Relaxed surfaces of Ti4PdZnGa10 (Immm)

Miller indices refer to the conventional cell with roughly a = 7.7 Å, b = 7.9 Å, c = 7.9 Å. A slab's termination, or an adsorbate's site, needn't be the most stable one. Unless it was free, the lattice is the bulk crystal's, which may come from another functional.

A (111) slab (40 Ga, 4 Pd, 16 Ti and 4 Zn atoms), relaxed in RPBE:
64
Lattice="11.2614 0 0 5.5106 9.8465 0 0 0 21.8407" pbc="T T F"
Ga 2.853 0.041 7.222
Ga 5.772 0.09 7.176
Ga 8.693 0.141 7.218
Ga 1.479 2.534 7.186
Ga 7.108 2.553 7.247
Zn 2.87 5.049 7.204
Ga 5.615 4.96 7.205
Ga 8.502 5.022 7.162
Ga 11.384 5.061 7.202
Ga 4.292 7.531 7.202
Ga 9.88 7.492 7.254
Pd 0.183 0.151 7.497
Ti 4.304 2.475 7.471
Ti 7.11 7.359 7.582
Ti 9.9 2.688 7.652
Ti 12.676 7.539 7.651
Ga 2.993 3.449 9.629
Pd 5.698 3.393 9.633
Ga 5.731 8.365 9.648
Ga 4.395 0.923 9.669
Ga 10.013 0.945 9.709
Ga 11.411 3.432 9.715
Ga 7.063 5.758 9.708
Zn 8.521 8.33 9.727
Ga 14.152 8.334 9.717
Ti 7.212 0.825 9.832
Ga 8.401 3.383 9.765
Ti 9.881 5.774 9.753
Ga 12.714 5.873 9.785
Ga 11.242 8.277 9.829
Ti 1.568 1.013 9.929
Ti 4.263 5.972 9.919
Ti 12.869 4.161 11.922
Ti 15.564 9.12 11.912
Ga 5.89 1.856 12.011
Ti 9.92 9.309 12.009
Ga 2.981 1.799 12.124
Zn 8.611 1.803 12.114
Ga 4.418 4.261 12.056
Ti 7.252 4.359 12.088
Ga 10.069 4.375 12.133
Ga 5.721 6.701 12.126
Ga 8.732 6.75 12.075
Ga 7.12 9.188 12.132
Ga 11.401 1.768 12.192
Pd 11.434 6.74 12.207
Ga 14.14 6.684 12.211
Ga 12.738 9.211 12.172
Ti 4.457 2.594 14.19
Ti 7.233 7.445 14.189
Pd 0.177 0.136 14.344
Ti 10.023 2.774 14.259
Ti 12.828 7.658 14.37
Ga 2.928 0.146 14.622
Ga 8.769 0.245 14.619
Ga 1.578 2.602 14.638
Ga 7.252 2.642 14.587
Zn 3.001 5.084 14.637
Ga 5.748 5.072 14.638
Ga 11.517 5.173 14.635
Ga 10.024 7.58 14.594
Ga 5.849 0.196 14.665
Ga 8.63 5.111 14.679
Ga 4.392 7.599 14.655

A (111) slab with H added as an adsorbate (40 Ga, 1 H, 4 Pd, 16 Ti and 4 Zn atoms), relaxed in RPBE with the first 32 atoms held:
65
Lattice="11.2614 0 0 5.5106 9.8465 0 0 0 21.8407" pbc="T T F"
Ga 5.772 0.09 5.926
Ga 1.479 2.534 5.936
Ga 8.502 5.022 5.912
Ga 2.853 0.041 5.972
Ga 8.693 0.141 5.968
Ga 7.108 2.553 5.997
Zn 2.87 5.049 5.954
Ga 5.615 4.96 5.955
Ga 11.384 5.061 5.952
Ga 4.292 7.531 5.952
Ga 9.88 7.492 6.004
Pd 0.183 0.151 6.247
Ti 4.304 2.475 6.221
Ti 7.11 7.359 6.332
Ti 9.9 2.688 6.402
Ti 12.676 7.539 6.401
Ga 4.395 0.923 8.419
Ga 2.993 3.449 8.379
Pd 5.698 3.393 8.383
Ga 5.731 8.365 8.398
Ga 10.013 0.945 8.459
Ga 8.401 3.383 8.515
Ga 11.411 3.432 8.465
Ga 7.063 5.758 8.458
Ti 9.881 5.774 8.503
Ga 12.714 5.873 8.535
Zn 8.521 8.33 8.477
Ga 14.152 8.334 8.467
Ti 7.212 0.825 8.582
Ga 11.242 8.277 8.579
Ti 1.568 1.013 8.679
Ti 4.263 5.972 8.669
Ti 12.852 4.142 10.689
Ti 15.559 9.117 10.662
Ga 5.892 1.862 10.761
Ga 4.408 4.265 10.809
Ti 7.248 4.363 10.834
Ga 8.733 6.752 10.826
Ti 9.925 9.306 10.756
Ga 2.988 1.791 10.865
Zn 8.616 1.81 10.874
Ga 11.4 1.754 10.924
Ga 10.061 4.375 10.872
Ga 5.722 6.704 10.874
Ga 7.113 9.2 10.892
Ga 12.736 9.215 10.912
Pd 11.443 6.734 10.955
Ga 14.137 6.682 10.957
Ti 4.457 2.605 12.949
Ti 7.23 7.465 12.932
Ti 10.069 2.791 13.014
Ti 12.833 7.678 13.112
Pd 0.15 0.113 13.156
Ga 8.75 0.251 13.343
Ga 7.272 2.653 13.327
Ga 10.026 7.602 13.338
Ga 2.931 0.159 13.381
Ga 5.845 0.213 13.405
Ga 1.721 2.763 13.39
Ga 5.77 5.082 13.381
Ga 8.647 5.133 13.416
Zn 3.036 5.197 13.441
Ga 11.526 5.216 13.376
Ga 4.405 7.612 13.411
H 11.433 1.754 13.995

A (111) slab with H added as an adsorbate (40 Ga, 1 H, 4 Pd, 16 Ti and 4 Zn atoms), relaxed in RPBE with the first 32 atoms held:
65
Lattice="11.2614 0 0 5.5106 9.8465 0 0 0 21.8407" pbc="T T F"
Ga 5.772 0.09 5.926
Ga 1.479 2.534 5.936
Ga 8.502 5.022 5.912
Ga 2.853 0.041 5.972
Ga 8.693 0.141 5.968
Ga 7.108 2.553 5.997
Zn 2.87 5.049 5.954
Ga 5.615 4.96 5.955
Ga 11.384 5.061 5.952
Ga 4.292 7.531 5.952
Ga 9.88 7.492 6.004
Pd 0.183 0.151 6.247
Ti 4.304 2.475 6.221
Ti 7.11 7.359 6.332
Ti 9.9 2.688 6.402
Ti 12.676 7.539 6.401
Ga 4.395 0.923 8.419
Ga 2.993 3.449 8.379
Pd 5.698 3.393 8.383
Ga 5.731 8.365 8.398
Ga 10.013 0.945 8.459
Ga 8.401 3.383 8.515
Ga 11.411 3.432 8.465
Ga 7.063 5.758 8.458
Ti 9.881 5.774 8.503
Ga 12.714 5.873 8.535
Zn 8.521 8.33 8.477
Ga 14.152 8.334 8.467
Ti 7.212 0.825 8.582
Ga 11.242 8.277 8.579
Ti 1.568 1.013 8.679
Ti 4.263 5.972 8.669
Ti 12.866 4.163 10.685
Ti 15.568 9.125 10.658
Ga 5.899 1.847 10.764
Ga 4.428 4.249 10.776
Ga 10.034 4.328 10.822
Ti 7.242 4.358 10.835
Ga 8.748 6.744 10.834
Ti 9.925 9.312 10.751
Ga 2.983 1.801 10.871
Zn 8.607 1.791 10.869
Ga 11.404 1.764 10.947
Ga 5.727 6.706 10.872
Ga 7.122 9.193 10.88
Ga 12.742 9.187 10.93
Pd 11.45 6.711 10.983
Ga 14.153 6.678 10.977
Ti 4.462 2.602 12.935
Ti 7.243 7.458 12.932
Ti 10.015 2.781 13.005
Pd 0.206 0.178 13.118
Ga 11.39 5.147 13.242
Ti 12.856 7.641 13.167
Ga 7.251 2.638 13.334
Zn 3.097 5.03 13.336
Ga 10.02 7.604 13.35
Ga 2.931 0.154 13.369
Ga 5.863 0.193 13.413
Ga 8.79 0.253 13.382
Ga 1.581 2.616 13.38
Ga 5.768 5.092 13.388
Ga 8.586 5.118 13.434
Ga 4.45 7.656 13.386
H 12.966 5.967 14.134

A (111) slab with H added as an adsorbate (40 Ga, 1 H, 4 Pd, 16 Ti and 4 Zn atoms), relaxed in RPBE with the first 32 atoms held:
65
Lattice="11.2614 0 0 5.5106 9.8465 0 0 0 21.8407" pbc="T T F"
Ga 5.772 0.09 5.926
Ga 1.479 2.534 5.936
Ga 8.502 5.022 5.912
Ga 2.853 0.041 5.972
Ga 8.693 0.141 5.968
Ga 7.108 2.553 5.997
Zn 2.87 5.049 5.954
Ga 5.615 4.96 5.955
Ga 11.384 5.061 5.952
Ga 4.292 7.531 5.952
Ga 9.88 7.492 6.004
Pd 0.183 0.151 6.247
Ti 4.304 2.475 6.221
Ti 7.11 7.359 6.332
Ti 9.9 2.688 6.402
Ti 12.676 7.539 6.401
Ga 4.395 0.923 8.419
Ga 2.993 3.449 8.379
Pd 5.698 3.393 8.383
Ga 5.731 8.365 8.398
Ga 10.013 0.945 8.459
Ga 8.401 3.383 8.515
Ga 11.411 3.432 8.465
Ga 7.063 5.758 8.458
Ti 9.881 5.774 8.503
Ga 12.714 5.873 8.535
Zn 8.521 8.33 8.477
Ga 14.152 8.334 8.467
Ti 7.212 0.825 8.582
Ga 11.242 8.277 8.579
Ti 1.568 1.013 8.679
Ti 4.263 5.972 8.669
Ti 12.865 4.159 10.672
Ti 15.558 9.112 10.656
Ga 5.896 1.857 10.753
Ga 4.423 4.264 10.806
Ti 7.251 4.361 10.827
Ga 8.703 6.762 10.819
Ti 9.922 9.313 10.754
Ga 2.985 1.806 10.869
Zn 8.616 1.799 10.865
Ga 11.405 1.757 10.947
Ga 10.062 4.381 10.886
Ga 5.711 6.709 10.903
Ga 14.113 6.677 10.925
Pd 11.407 6.75 10.946
Ga 7.113 9.197 10.902
Ga 12.739 9.211 10.923
Ti 4.474 2.585 12.935
Ti 10.036 2.76 12.999
Ti 7.224 7.453 12.982
Ti 12.852 7.649 13.11
Pd 0.26 0.213 13.186
Ga 7.268 2.635 13.332
Ga 10.033 7.577 13.328
Ga 3.001 0.17 13.354
Ga 5.895 0.183 13.415
Ga 8.812 0.237 13.373
Ga 1.598 2.6 13.402
Zn 2.992 5.006 13.381
Ga 5.759 5.053 13.393
Ga 8.639 5.098 13.425
Ga 11.523 5.17 13.375
Ga 4.318 7.511 13.411
H 5.928 8.478 14.045
